Relaxed point defects in AsCsNa2 (Pmmn)

Each is one defect in a periodic cell, named by the atoms that it adds and removes. Nearby atoms may have rearranged, and its site needn't be the most stable one. Unless it was free, the lattice is the bulk crystal's, which may come from another functional.

One interstitial As atom (As13Cs12Na24, charge +1, atomic moments summing to 0.9 μB), relaxed in r2SCAN+rVV10:
49
Lattice="0 7.0924 -7.3744 0 7.0924 7.3744 15.1939 0 0" pbc="T T T"
As 9.866 7.083 -6.366
As 5.032 7.115 -6.065
As 0.049 7.103 -5.918
As 10.804 7.135 -4.24
Cs 7.295 7.105 -3.08
Cs 2.635 7.116 -3.037
Cs 13.726 7.093 -2.597
As 7.577 10.665 -1.524
As 2.517 3.58 -1.351
As 7.588 3.585 -1.449
As 2.52 10.675 -1.384
As 12.713 10.731 -1.294
As 12.698 3.503 -1.22
Na 10.273 8.85 -1.246
Na 10.243 5.345 -1.138
Na 4.98 2.021 -0.912
Na 4.966 12.248 -0.941
Na 15.189 1.929 -0.769
Na 10.119 2.331 -0.785
Na 10.125 11.83 -0.801
Na 0.007 12.293 -0.794
Na 5.065 5.035 -0.711
Na 5.073 9.222 -0.736
Na 0.052 4.877 -0.459
Na 0.053 9.35 -0.503
Na 7.385 1.641 0.711
Na 7.675 5.628 0.688
Na 7.7 8.67 0.651
Na 7.374 12.589 0.659
Na 2.524 1.566 0.81
Na 12.616 5.623 0.846
Na 2.58 5.668 0.801
Na 2.578 8.632 0.783
Na 12.61 8.676 0.818
Na 2.53 12.66 0.82
Na 12.719 1.546 1.02
Na 12.723 12.688 0.959
As 10.143 7.15 1.269
As 5.126 7.145 1.355
As 15.192 7.14 1.443
Cs 10.131 3.688 3.001
Cs 5.009 3.61 3.06
Cs 5.034 10.636 3.088
Cs 10.14 10.586 3.054
Cs 15.192 3.603 3.193
Cs 15.175 10.633 3.22
Cs 2.519 7.138 4.248
Cs 7.67 7.135 4.18
Cs 12.59 7.126 4.314

One interstitial As atom (As13Cs12Na24, charge +3), relaxed in r2SCAN+rVV10:
49
Lattice="0 7.0924 -7.3744 0 7.0924 7.3744 15.1939 0 0" pbc="T T T"
As 5.126 7.161 -5.959
As 15.175 7.165 -5.969
Cs 2.566 7.044 -2.979
Cs 7.431 7.271 -3.032
Cs 12.864 7.276 -3.043
As 8.079 3.624 -1.459
As 12.241 3.621 -1.471
As 2.558 3.505 -1.422
As 2.555 10.573 -1.172
As 7.627 10.592 -1.189
As 12.68 10.588 -1.188
Na 10.157 12.188 -1.101
Na 4.824 1.822 -0.829
Na 0.271 1.851 -0.846
Na 15.166 4.946 -0.651
Na 5.134 4.934 -0.644
Na 10.157 5.756 -0.649
Na 0.025 9.024 -0.627
Na 5.082 9.029 -0.628
Na 0.063 12.021 -0.602
Na 5.045 12.023 -0.606
Na 10.156 9.262 -0.39
As 10.165 2.995 -0.078
As 10.158 0.506 0.51
Na 12.705 12.846 0.645
Na 7.6 12.85 0.634
Na 7.49 1.688 0.679
Na 12.823 1.691 0.674
Na 2.553 5.496 0.764
Na 2.554 12.796 0.8
Na 2.557 8.49 0.887
Na 2.543 1.617 1.005
Na 7.721 5.546 1.021
Na 12.584 5.546 1.03
Na 7.594 8.589 1.029
Na 12.718 8.595 1.043
As 0.003 6.936 1.426
As 5.109 6.938 1.418
As 10.154 7.239 1.952
Cs 10.146 11.222 2.877
Cs 0.043 10.661 3.032
Cs 5.068 10.661 3.038
Cs 0.112 3.501 3.309
Cs 4.996 3.506 3.309
Cs 10.139 3.468 3.383
Cs 2.555 6.917 4.249
Cs 7.193 6.92 4.397
Cs 13.116 6.911 4.403
Na 10.157 8.481 4.861

One interstitial As atom (As13Cs12Na24, charge -1), loosely relaxed in r2SCAN+rVV10:
49
Lattice="0 7.0924 -7.3744 0 7.0924 7.3744 15.1939 0 0" pbc="T T T"
As 0.029 7.014 -6.261
As 5.011 7.14 -6.011
As 10.047 7.107 -5.865
Cs 2.378 7.089 -3.276
As 13.492 10.637 -3.311
Cs 12.568 7.139 -3.072
Cs 7.575 7.099 -3.04
As 2.516 3.545 -1.574
As 2.605 10.639 -1.478
As 7.649 3.546 -1.399
As 12.661 3.546 -1.304
Na 15.096 9.19 -1.174
As 7.486 10.638 -1.246
Na 15.099 12.082 -1.171
As 12.303 10.639 -1.129
Na 15.086 2.009 -0.929
Na 15.088 5.081 -0.93
Na 5.096 2.061 -0.839
Na 5.095 5.028 -0.843
Na 5.019 9.09 -0.794
Na 5.019 12.184 -0.79
Na 10.282 2.008 -0.621
Na 10.282 5.086 -0.622
Na 9.906 9.075 -0.642
Na 9.906 12.202 -0.643
Na 2.538 1.346 0.414
Na 2.539 5.747 0.413
Na 12.603 8.268 0.631
Na 12.604 13.01 0.628
Na 7.602 1.503 0.737
Na 7.601 5.59 0.736
Na 2.433 8.717 0.673
Na 2.433 12.563 0.675
Na 7.478 8.624 0.93
Na 7.479 12.655 0.929
As 0.029 7.171 1.113
Na 12.917 1.896 1.324
Na 12.917 5.198 1.321
As 5.011 7.044 1.361
As 10.047 7.077 1.51
Cs 1.176 3.547 2.553
Cs 14.924 10.638 2.868
Cs 4.985 10.639 3.029
Cs 5.181 3.547 3.083
Cs 10 3.546 3.234
Cs 10.239 10.638 3.169
Cs 2.38 7.097 4.098
Cs 12.57 7.043 4.304
Cs 7.574 7.085 4.335

One interstitial As atom (As13Cs12Na24, charge +2, atomic moments summing to 0.4 μB), relaxed in r2SCAN+rVV10:
49
Lattice="0 7.0924 -7.3744 0 7.0924 7.3744 15.1939 0 0" pbc="T T T"
As 9.881 7.104 -6.385
As 5.037 7.111 -6.046
As 0.038 7.102 -5.926
As 10.761 7.124 -4.245
Cs 7.257 7.112 -3.058
Cs 2.634 7.116 -3.027
Cs 13.717 7.108 -2.613
As 7.586 10.666 -1.491
As 7.594 3.588 -1.444
As 2.518 10.675 -1.364
As 2.521 3.565 -1.324
Na 10.248 8.878 -1.256
As 12.702 10.725 -1.286
As 12.701 3.513 -1.236
Na 10.244 5.348 -1.213
Na 4.978 2 -0.879
Na 4.959 12.24 -0.912
Na 0.005 1.937 -0.758
Na 10.128 2.342 -0.821
Na 10.124 11.878 -0.845
Na 0.012 12.296 -0.797
Na 5.063 5.02 -0.707
Na 5.063 9.222 -0.733
Na 0.058 4.884 -0.478
Na 0.055 9.357 -0.5
Na 7.388 1.653 0.728
Na 7.666 5.629 0.683
Na 7.676 8.664 0.651
Na 7.377 12.598 0.692
Na 12.639 5.609 0.82
Na 2.581 5.658 0.816
Na 2.581 8.631 0.804
Na 12.635 8.662 0.808
Na 2.528 12.657 0.834
Na 2.529 1.553 0.852
Na 12.721 1.541 1.005
Na 12.722 12.686 0.962
As 10.151 7.138 1.223
As -0.001 7.136 1.43
As 5.13 7.14 1.35
Cs 10.133 3.687 2.981
Cs 10.129 10.564 3.007
Cs 5.019 3.612 3.079
Cs 5.033 10.637 3.101
Cs 0.003 3.583 3.189
Cs 15.187 10.653 3.213
Cs 7.65 7.131 4.212
Cs 2.524 7.136 4.256
Cs 12.63 7.13 4.324

One interstitial Cs atom (As12Cs13Na24, charge +1), relaxed in r2SCAN+rVV10:
49
Lattice="0 7.0924 -7.3744 0 7.0924 7.3744 15.1939 0 0" pbc="T T T"
As 5.069 7.115 -5.873
As 10.172 7.092 -5.892
As 15.154 7.093 -5.887
Cs 12.674 6.817 -2.992
Cs 2.537 7.079 -3.041
Cs 7.603 7.081 -3.043
As 12.666 3.435 -1.397
As 12.665 10.693 -1.405
As 2.55 3.525 -1.308
As 7.583 3.529 -1.312
As 2.563 10.697 -1.264
As 7.568 10.696 -1.263
Na 0.001 9.153 -0.856
Na 10.127 9.151 -0.855
Na 0.038 5.005 -0.778
Na 5.068 5.04 -0.752
Na 10.101 5.006 -0.78
Na 0.044 2.051 -0.664
Na 5.065 2.058 -0.691
Na 10.087 2.058 -0.674
Na 5.066 9.151 -0.719
Na 5.068 12.203 -0.652
Na 10.149 12.197 -0.746
Na 15.181 12.202 -0.735
Na 12.659 0.806 0.058
Na 12.665 5.725 0.579
Na 2.587 5.72 0.665
Na 7.547 5.723 0.663
Na 2.571 1.408 0.766
Na 7.567 1.41 0.759
Na 2.52 8.671 0.82
Na 7.61 8.67 0.823
Na 12.663 8.692 0.755
Na 2.501 12.642 0.907
Na 7.634 12.643 0.904
Na 12.662 12.369 1.062
As 10.137 7.084 1.316
As 15.192 7.085 1.313
As 5.067 7.115 1.418
Cs 12.658 2.839 2.437
Cs 0.893 3.728 3.058
Cs 9.225 3.723 3.05
Cs 5.065 10.655 3.145
Cs 5.057 3.579 3.158
Cs 0.085 10.529 3.172
Cs 10.047 10.533 3.174
Cs 12.671 7.01 4.056
Cs 2.604 7.171 4.314
Cs 7.543 7.17 4.313

One interstitial Na atom (As12Cs12Na25, charge +1), relaxed in r2SCAN+rVV10:
49
Lattice="0 7.0924 -7.3744 0 7.0924 7.3744 15.1939 0 0" pbc="T T T"
As 0.015 6.945 -6.033
As 5.071 7.077 -5.919
As 10.222 7.122 -5.771
Na 11.537 8.938 -3.803
Cs 2.574 7.035 -3.081
Cs 7.545 7.12 -3.047
Cs 13.411 6.567 -2.895
As 12.592 10.607 -1.634
As 2.527 10.657 -1.463
As 12.7 3.427 -1.332
As 2.545 3.478 -1.329
As 7.624 3.541 -1.298
As 7.574 10.775 -1.343
Na 10.176 5.135 -0.895
Na 15.191 12.175 -0.931
Na 0.06 1.858 -0.85
Na 5.053 5.003 -0.755
Na 0 9.183 -0.842
Na 5.059 9.194 -0.832
Na 10.023 9.193 -0.831
Na 10.125 12.213 -0.784
Na 5.063 2.01 -0.694
Na 5.068 12.219 -0.749
Na 10.166 2.098 -0.593
Na 0.048 4.818 -0.572
Na 7.546 5.822 0.553
Na 12.61 8.529 0.568
Na 12.77 1.344 0.679
Na 2.543 5.639 0.74
Na 2.527 8.628 0.679
Na 2.537 1.421 0.808
Na 7.588 1.467 0.814
Na 7.549 8.777 0.832
Na 12.684 12.544 0.784
Na 2.517 12.592 0.759
Na 12.612 5.469 0.864
Na 7.604 12.677 0.894
As 15.159 7.094 1.274
As 5.049 7.159 1.32
As 10.092 7.184 1.287
Cs 9.318 4.031 2.893
Cs 0.116 3.51 3.006
Cs 5.013 3.595 3.068
Cs 0.106 10.436 3.086
Cs 5.022 10.66 3.148
Cs 10.155 10.603 3.176
Cs 2.595 7.075 4.211
Cs 12.61 7.101 4.153
Cs 7.492 7.273 4.278

As in place of one Cs atom (As13Cs11Na24, charge -2), relaxed in r2SCAN+rVV10:
48
Lattice="0 7.0924 -7.3744 0 7.0924 7.3744 15.1939 0 0" pbc="T T T"
As 0.003 6.999 -5.956
As 5.088 7.279 -5.882
As 10.11 7.279 -5.882
As 15.184 9.349 -4.935
Cs 2.522 7.362 -3.122
Cs 12.679 7.358 -3.121
Cs 7.597 7.166 -2.912
Na 0.002 9.489 -1.767
As 2.504 3.455 -1.587
As 12.691 3.455 -1.59
As 7.598 3.619 -1.4
Na 0.002 5.192 -1.361
As 7.602 10.789 -1.234
As 2.623 10.778 -1.123
As 12.575 10.775 -1.129
Na 5.06 2.111 -0.813
Na 10.134 2.105 -0.813
Na 0.001 12.23 -0.819
Na 0.002 2.147 -0.688
Na 5.095 12.356 -0.694
Na 10.111 12.354 -0.695
Na 4.686 5.169 -0.561
Na 10.49 5.159 -0.585
Na 5.088 9.319 -0.545
Na 10.113 9.316 -0.549
Na 2.483 8.268 0.546
Na 12.712 8.269 0.544
Na 7.595 5.627 0.693
Na 2.484 1.589 0.815
Na 12.709 1.59 0.813
Na 7.596 1.703 0.856
Na 7.602 8.676 0.899
Na 2.62 12.733 0.948
Na 12.58 12.741 0.937
Na 7.6 12.835 0.941
As 0.001 7.013 1.044
Na 1.636 4.633 1.124
Na 13.524 4.662 1.108
As 10.073 7.147 1.486
As 5.131 7.158 1.496
Cs 15.19 10.402 2.694
Cs 5.001 10.705 3.126
Cs 10.186 10.701 3.121
Cs 4.938 3.653 3.236
Cs 10.244 3.653 3.235
Cs 2.412 7.016 4.083
Cs 12.796 7.012 4.078
Cs 7.608 7.147 4.299

As in place of one Cs atom (As13Cs11Na24, charge -1, atomic moments summing to 0.4 μB), relaxed in r2SCAN+rVV10:
48
Lattice="0 7.0924 -7.3744 0 7.0924 7.3744 15.1939 0 0" pbc="T T T"
As 15.19 7.012 -5.905
As 5.082 7.261 -5.903
As 10.106 7.258 -5.885
As 0.01 9.292 -5.016
Cs 2.649 7.33 -3.091
Cs 12.583 7.353 -3.104
Cs 7.599 7.164 -2.921
Na 15.188 9.433 -1.678
As 2.501 3.486 -1.567
As 12.697 3.473 -1.536
As 7.6 3.626 -1.383
Na 15.19 5.226 -1.325
As 2.602 10.764 -1.169
As 7.599 10.776 -1.246
As 12.594 10.78 -1.143
Na 5.064 2.109 -0.821
Na 10.122 2.093 -0.795
Na 0.009 2.179 -0.769
Na 0.004 12.192 -0.836
Na 5.106 12.362 -0.729
Na 10.089 12.36 -0.718
Na 10.42 5.141 -0.591
Na 4.755 5.154 -0.564
Na 5.094 9.324 -0.544
Na 10.112 9.325 -0.541
Na 2.485 8.277 0.553
Na 12.711 8.278 0.557
Na 7.596 5.636 0.716
Na 2.53 1.588 0.797
Na 12.655 1.588 0.813
Na 7.591 1.682 0.84
Na 7.604 8.671 0.894
Na 2.648 12.725 0.921
Na 7.595 12.803 0.933
Na 12.545 12.712 0.952
Na 1.736 4.722 1.095
Na 13.414 4.774 1.098
As 0.003 7.025 1.076
As 10.093 7.143 1.483
As 5.113 7.158 1.489
Cs 15.189 10.405 2.715
Cs 5.03 10.697 3.138
Cs 10.173 10.689 3.143
Cs 5.002 3.651 3.226
Cs 10.179 3.655 3.233
Cs 2.452 7.026 4.085
Cs 12.756 7.014 4.088
Cs 7.603 7.155 4.295

As in place of one Na atom (As13Cs12Na23, charge +2), relaxed in r2SCAN+rVV10:
48
Lattice="0 7.0924 -7.3744 0 7.0924 7.3744 15.1939 0 0" pbc="T T T"
As 5.044 7.043 -6.068
As 10.148 7.041 -6.076
As -0.001 7.13 -6.008
Cs 7.597 7.043 -3.167
Cs 2.407 7.103 -3.075
Cs 12.79 7.093 -3.075
As 2.524 3.557 -1.413
As 12.667 3.554 -1.418
As 7.596 10.551 -1.404
As 7.595 3.56 -1.328
As 2.199 10.499 -1.231
As 13.001 10.495 -1.232
As 0.001 9.031 -1.069
Na 0 5.059 -0.985
Na 10.126 2.048 -0.802
Na -0.001 2.077 -0.78
Na 5.068 2.052 -0.796
Na 5.084 5.072 -0.775
Na 10.103 5.067 -0.778
Na 5.095 8.958 -0.79
Na 10.094 8.953 -0.794
Na 10.075 12.086 -0.752
Na 5.12 12.088 -0.745
Na 0.002 12.238 -0.685
Na 2.557 5.631 0.647
Na 12.631 5.628 0.64
Na 2.535 1.504 0.73
Na 7.597 1.451 0.727
Na 12.656 1.504 0.732
Na 7.598 5.602 0.796
Na 7.598 12.624 0.783
As 15.189 7.453 0.917
Na 7.594 8.618 0.859
Na 2.608 8.672 0.908
Na 12.578 8.672 0.909
Na 2.52 12.688 0.898
Na 12.672 12.689 0.894
As 10.161 7.08 1.448
As 5.029 7.081 1.451
Cs 15.191 10.667 2.949
Cs -0.002 3.396 3.045
Cs 5.075 3.491 3.008
Cs 10.111 3.489 3.003
Cs 5.109 10.673 3.173
Cs 10.074 10.67 3.168
Cs 2.542 7.135 4.337
Cs 7.603 7.086 4.308
Cs 12.659 7.132 4.331

As in place of one Na atom (As13Cs12Na23, charge +4), relaxed in r2SCAN+rVV10:
48
Lattice="0 7.0924 -7.3744 0 7.0924 7.3744 15.1939 0 0" pbc="T T T"
As 5.028 7.009 -6.112
As 10.164 7.009 -6.122
As 15.192 7.146 -5.952
Cs 7.595 7.015 -3.179
Cs 2.46 7.101 -3.027
Cs 12.761 7.102 -3.036
As 2.522 3.561 -1.407
As 12.669 3.562 -1.413
As 7.591 10.517 -1.395
As 7.599 3.567 -1.276
As 2.07 10.499 -1.208
As 13.121 10.51 -1.223
Na 15.19 4.993 -1.074
Na 0.001 2.059 -0.79
Na 5.083 2.08 -0.783
Na 10.111 2.07 -0.799
Na 5.11 5.079 -0.77
Na 10.086 5.081 -0.775
Na 5.213 8.889 -0.776
Na 9.964 8.897 -0.792
Na 5.215 12.101 -0.781
Na 9.974 12.106 -0.789
Na 0.004 12.502 -0.8
As -0.001 9.355 -0.739
Na 12.591 5.597 0.648
Na 7.596 1.375 0.67
Na 2.542 1.51 0.741
Na 12.649 1.515 0.73
Na 2.601 5.583 0.66
As 15.185 7.464 0.715
Na 7.597 5.64 0.805
Na 7.596 12.568 0.843
Na 2.686 8.631 0.93
Na 12.498 8.647 0.909
Na 7.591 8.642 0.965
Na 2.506 12.71 0.966
Na 12.685 12.723 0.953
As 5.031 7.07 1.47
As 10.157 7.082 1.463
Cs 5.196 3.471 2.944
Cs 10.016 3.474 2.936
Cs 0.003 3.388 2.98
Cs 15.178 10.666 2.968
Cs 5.129 10.68 3.211
Cs 10.036 10.697 3.21
Cs 7.596 7.087 4.327
Cs 2.701 7.185 4.397
Cs 12.51 7.194 4.379

As in place of one Na atom (As13Cs12Na23, charge -2), loosely relaxed in r2SCAN+rVV10:
48
Lattice="0 7.0924 -7.3744 0 7.0924 7.3744 15.1939 0 0" pbc="T T T"
As 0.002 7.138 -5.881
As 5.073 7.226 -5.936
As 10.119 7.227 -5.931
Cs 15.184 10.363 -3.917
Cs 7.598 7.188 -3.106
Cs 2.315 7.137 -2.99
Cs 12.884 7.133 -2.987
As 2.813 10.863 -1.586
As 7.585 3.607 -1.49
As 12.394 10.834 -1.528
As 2.528 3.524 -1.379
As 12.65 3.517 -1.398
As 7.608 10.838 -1.399
Na 5.18 9.264 -0.976
Na 10.184 5.107 -0.87
Na 10.049 9.254 -0.936
Na 0.003 1.818 -0.816
Na 5.032 2.075 -0.785
Na 10.144 2.084 -0.774
Na 4.975 5.115 -0.825
Na 15.186 4.871 -0.654
Na 0.005 10.628 -0.675
Na 5.123 12.312 -0.726
Na 10.076 12.301 -0.698
As 0.064 7.694 -0.015
Na 12.66 8.725 0.43
Na 2.616 8.825 0.407
Na 2.308 12.821 0.501
Na 12.903 12.8 0.53
Na 7.595 5.725 0.591
Na 7.593 1.64 0.76
Na 2.404 5.742 0.772
Na 12.719 5.655 0.776
Na 7.598 8.786 0.757
Na 7.594 12.814 0.833
Na 12.677 1.645 0.91
Na 2.517 1.66 0.933
As 5.083 7.234 1.213
As 10.108 7.204 1.207
As 15.129 6.406 2.182
Cs 5.11 3.735 3.023
Cs 10.108 3.711 3.048
Cs 10.313 10.747 2.983
Cs 4.882 10.767 3.007
Cs 15.186 10.318 3.106
Cs 7.6 7.203 4.173
Cs 2.705 7.122 4.261
Cs 12.415 7.101 4.304

As in place of one Na atom (As13Cs12Na23, charge +1, atomic moments summing to 0.4 μB), loosely relaxed in r2SCAN+rVV10:
48
Lattice="0 7.0924 -7.3744 0 7.0924 7.3744 15.1939 0 0" pbc="T T T"
As 0 7.099 -6.053
As 5.057 7.072 -6.046
As 10.136 7.072 -6.048
Cs 7.593 7.054 -3.157
Cs 2.357 7.136 -3.052
Cs 12.837 7.133 -3.052
As 2.523 3.555 -1.421
As 7.596 3.563 -1.359
As 12.669 3.552 -1.427
As 7.598 10.577 -1.399
As 2.413 10.575 -1.328
As 12.788 10.569 -1.317
Na 0.001 5.064 -0.921
As 15.19 9.07 -0.877
Na 5.066 2.046 -0.807
Na 10.127 2.042 -0.812
Na -0.001 2.058 -0.801
Na 5.07 5.071 -0.787
Na 10.122 5.066 -0.79
Na 5.09 9.011 -0.796
Na 10.098 9.004 -0.801
Na 5.074 12.096 -0.753
Na 0.001 12.086 -0.689
Na 10.117 12.091 -0.749
Na 2.532 1.513 0.738
Na 7.597 1.484 0.736
Na 12.66 1.511 0.736
Na 2.539 5.603 0.704
Na 12.656 5.601 0.697
Na 7.597 5.602 0.789
Na 7.596 8.617 0.834
Na 2.57 8.668 0.819
Na 12.616 8.661 0.829
Na 7.596 12.653 0.759
Na 2.528 12.704 0.852
Na 12.665 12.705 0.854
As 15.19 7.307 1.097
As 5.03 7.087 1.424
As 10.16 7.082 1.421
Cs 15.185 10.625 2.941
Cs 5.075 3.496 3.044
Cs 10.125 3.499 3.043
Cs 0 3.361 3.147
Cs 5.078 10.673 3.142
Cs 10.101 10.672 3.139
Cs 2.511 7.093 4.306
Cs 7.601 7.076 4.301
Cs 12.681 7.082 4.303

As in place of one Na atom (As13Cs12Na23, charge +3, atomic moments summing to 0.4 μB), relaxed in r2SCAN+rVV10:
48
Lattice="0 7.0924 -7.3744 0 7.0924 7.3744 15.1939 0 0" pbc="T T T"
As 5.036 7.03 -6.086
As 10.155 7.028 -6.098
As -0.001 7.155 -5.969
Cs 7.594 7.021 -3.17
Cs 2.424 7.118 -3.034
Cs 12.787 7.117 -3.04
As 2.523 3.558 -1.411
As 12.67 3.559 -1.413
As 7.594 10.535 -1.383
As 7.596 3.558 -1.309
As 2.14 10.537 -1.185
As 13.054 10.54 -1.198
Na -0.001 5.026 -1.036
As -0.001 9.194 -0.944
Na 0 2.074 -0.797
Na 5.069 2.069 -0.784
Na 10.124 2.064 -0.796
Na 5.089 5.079 -0.775
Na 10.1 5.079 -0.778
Na 5.165 8.93 -0.784
Na 10.019 8.922 -0.786
Na 10.041 12.079 -0.757
Na 5.148 12.081 -0.746
Na -0.001 12.394 -0.741
Na 7.595 1.4 0.689
Na 2.537 1.519 0.744
Na 12.656 1.52 0.743
Na 2.57 5.606 0.659
Na 12.619 5.616 0.653
Na 7.594 5.627 0.78
As 15.189 7.457 0.822
Na 7.597 12.587 0.825
Na 2.642 8.649 0.906
Na 7.592 8.63 0.938
Na 12.546 8.66 0.899
Na 2.514 12.719 0.958
Na 12.679 12.722 0.95
As 5.025 7.078 1.462
As 10.161 7.081 1.461
Cs 15.182 10.648 2.912
Cs 0.002 3.421 3.015
Cs 5.157 3.479 2.976
Cs 10.046 3.48 2.972
Cs 5.102 10.679 3.2
Cs 10.071 10.689 3.197
Cs 7.598 7.074 4.329
Cs 2.647 7.158 4.375
Cs 12.562 7.163 4.357

As in place of one Na atom (As13Cs12Na23, charge -1, atomic moments summing to 0.4 μB), loosely relaxed in r2SCAN+rVV10:
48
Lattice="0 7.0924 -7.3744 0 7.0924 7.3744 15.1939 0 0" pbc="T T T"
As 5.075 7.197 -5.96
As 10.132 7.187 -5.961
As 0.01 7.096 -5.902
Cs 7.598 7.169 -3.143
Cs 2.365 7.146 -3.039
Cs 12.832 7.131 -3.041
As 2.809 10.851 -1.654
As 7.576 3.611 -1.462
As 12.446 10.745 -1.527
As 12.65 3.519 -1.383
As 7.623 10.791 -1.41
As 2.506 3.563 -1.325
Na 5.183 9.222 -0.992
Na 10.13 5.107 -0.873
Na 10.044 9.18 -0.935
Na 0.004 1.877 -0.768
Na 5.03 2.082 -0.78
Na 10.135 2.084 -0.771
Na 5.006 5.122 -0.847
Na 15.152 4.957 -0.712
Na 0.049 10.789 -0.686
Na 10.099 12.225 -0.682
Na 5.132 12.269 -0.737
As 0.071 7.823 -0.052
Na 2.655 8.897 0.45
Na 12.61 8.721 0.53
Na 2.369 12.818 0.501
Na 7.584 5.729 0.634
Na 12.877 12.764 0.557
Na 7.596 1.605 0.747
Na 12.619 5.559 0.779
Na 2.482 5.713 0.775
Na 7.592 8.785 0.772
Na 7.601 12.792 0.798
Na 2.533 1.624 0.939
Na 12.662 1.594 0.903
As 5.049 7.235 1.237
As 10.119 7.179 1.268
As 15.061 6.611 2.052
Cs 5.169 3.71 3.013
Cs 10.248 10.735 3.023
Cs 4.933 10.77 3.037
Cs 10.071 3.662 3.066
Cs 15.19 10.445 3.118
Cs 15.189 3.308 3.354
Cs 7.592 7.187 4.211
Cs 2.665 7.158 4.297
Cs 12.471 7.067 4.385

Cs in place of one As atom (As11Cs13Na24, charge +2), relaxed in r2SCAN+rVV10:
48
Lattice="0 7.0924 -7.3744 0 7.0924 7.3744 15.1939 0 0" pbc="T T T"
As 5.088 7.072 -6.012
As 10.123 7.071 -6.03
Cs 15.105 7.054 -3.773
Cs 7.567 7.075 -3.064
Cs 3.566 7.079 -2.679
Cs 11.522 7.082 -2.658
As 2.527 3.485 -1.465
As 7.6 3.457 -1.451
As 12.674 3.504 -1.484
As 12.671 10.648 -1.484
As 2.53 10.655 -1.466
As 7.599 10.693 -1.451
Na 10.046 1.841 -0.964
Na 5.157 12.304 -0.955
Na 10.036 12.302 -0.981
Na 5.149 1.856 -0.941
Na 0.004 1.954 -0.765
Na 0.003 4.954 -0.806
Na 0.006 9.19 -0.825
Na 0.003 12.18 -0.763
Na 5.104 4.772 -0.625
Na 10.089 4.751 -0.609
Na 5.112 9.393 -0.622
Na 10.085 9.398 -0.616
Na 7.599 5.594 0.64
Na 7.598 8.543 0.642
Na 2.754 1.607 0.739
Na 12.441 1.625 0.711
Na 2.524 5.557 0.683
Na 12.682 5.573 0.674
Na 2.531 8.581 0.69
Na 12.681 8.587 0.668
Na 2.76 12.532 0.727
Na 12.438 12.536 0.705
Na 7.605 1.512 0.777
Na 7.598 12.629 0.786
As 0.008 7.077 1.218
As 5.062 7.076 1.22
As 10.139 7.076 1.225
Cs 5.134 3.574 3.075
Cs 10.081 3.576 3.077
Cs 5.128 10.574 3.08
Cs 10.087 10.576 3.08
Cs 0.017 3.988 3.172
Cs 0.018 10.148 3.174
Cs 2.631 7.071 4.136
Cs 7.594 7.082 4.058
Cs 12.59 7.071 4.122

Cs in place of one As atom (As11Cs13Na24, charge +4), relaxed in r2SCAN+rVV10:
48
Lattice="0 7.0924 -7.3744 0 7.0924 7.3744 15.1939 0 0" pbc="T T T"
As 5.088 7.056 -5.996
As 10.102 7.056 -5.991
Cs 7.61 7.072 -3.035
Cs 3.743 7.014 -2.708
Cs 11.504 7.005 -2.72
Cs 0.022 7.292 -2.605
As 7.594 3.385 -1.478
As 2.475 10.748 -1.459
As 7.594 10.742 -1.483
As 12.719 10.748 -1.466
As 2.487 3.375 -1.417
As 12.707 3.376 -1.421
Na 0.001 12.314 -1.177
Na 0.001 1.866 -1.05
Na 5.184 1.744 -0.992
Na 10.005 1.743 -0.987
Na 5.182 12.369 -0.991
Na 10.006 12.365 -0.987
Na 10.088 9.446 -0.669
Na 5.109 9.456 -0.654
Na 5.116 4.652 -0.627
Na 10.076 4.654 -0.635
Na 15.191 4.665 -0.522
Na 15.191 9.622 -0.355
Na 7.593 5.603 0.539
Na 7.596 8.555 0.544
Na 2.559 5.576 0.632
Na 12.625 5.576 0.633
Na 2.569 8.556 0.618
Na 12.618 8.557 0.615
Na 7.596 1.532 0.811
Na 2.87 1.66 0.815
Na 12.321 1.662 0.814
Na 2.847 12.477 0.776
Na 12.341 12.477 0.768
Na 7.595 12.609 0.802
As 5.07 7.068 1.087
As 10.116 7.067 1.084
As 15.19 7.092 1.173
Cs 15.189 3.822 3.033
Cs 5.152 3.623 3.07
Cs 10.03 3.623 3.063
Cs -0.001 10.386 3.135
Cs 5.159 10.507 3.065
Cs 10.028 10.505 3.057
Cs 7.599 7.063 3.933
Cs 2.701 7.089 3.977
Cs 12.493 7.089 3.974

Cs in place of one As atom (As11Cs13Na24, charge -2), relaxed in r2SCAN+rVV10:
48
Lattice="0 7.0924 -7.3744 0 7.0924 7.3744 15.1939 0 0" pbc="T T T"
As 4.945 6.925 -6.247
As 9.95 7.199 -5.946
Cs 1.258 8.574 -4.602
Cs 7.724 7.066 -3.033
Cs 3.68 6.592 -2.905
Cs 12.224 7.378 -2.789
As 12.495 3.692 -1.79
As 2.696 10.249 -1.75
As 2.607 3.415 -1.571
Na 0.024 5.544 -1.451
As 7.558 3.5 -1.426
As 7.635 10.603 -1.374
Na 5.073 12.095 -1.096
Na 5.13 1.889 -0.978
Na 15.046 2.457 -0.874
As 12.576 10.815 -0.918
Na 10.129 5.069 -0.819
Na 10.069 2.105 -0.738
Na 5.169 9.12 -0.737
Na 0.005 9.384 -0.728
Na 10.083 12.32 -0.733
Na 10.118 9.297 -0.556
Na 5.05 4.764 -0.53
Na 14.798 13.026 -0.286
Na 2.525 0.911 -0.145
Na 2.533 8.167 0.344
Na 2.586 12.068 0.504
Na 2.151 5.061 0.744
Na 12.874 5.253 0.69
Na 7.608 8.448 0.731
Na 7.498 1.467 0.764
Na 12.587 1.667 0.822
Na 7.642 5.466 0.769
Na 7.479 12.608 0.776
Na 12.674 8.458 0.853
As 15.179 7.043 1.217
As 5.106 6.95 1.305
As 10.125 7.01 1.345
Na 12.302 12.604 1.348
Cs 5.081 3.33 2.956
Cs 0.043 10.337 3.044
Cs 5.055 10.412 2.957
Cs 9.897 10.58 3.072
Cs 10.208 3.583 3.173
Cs 14.873 4.536 3.878
Cs 2.57 7.023 3.892
Cs 7.622 7.003 4.228
Cs 12.395 7.314 4.333
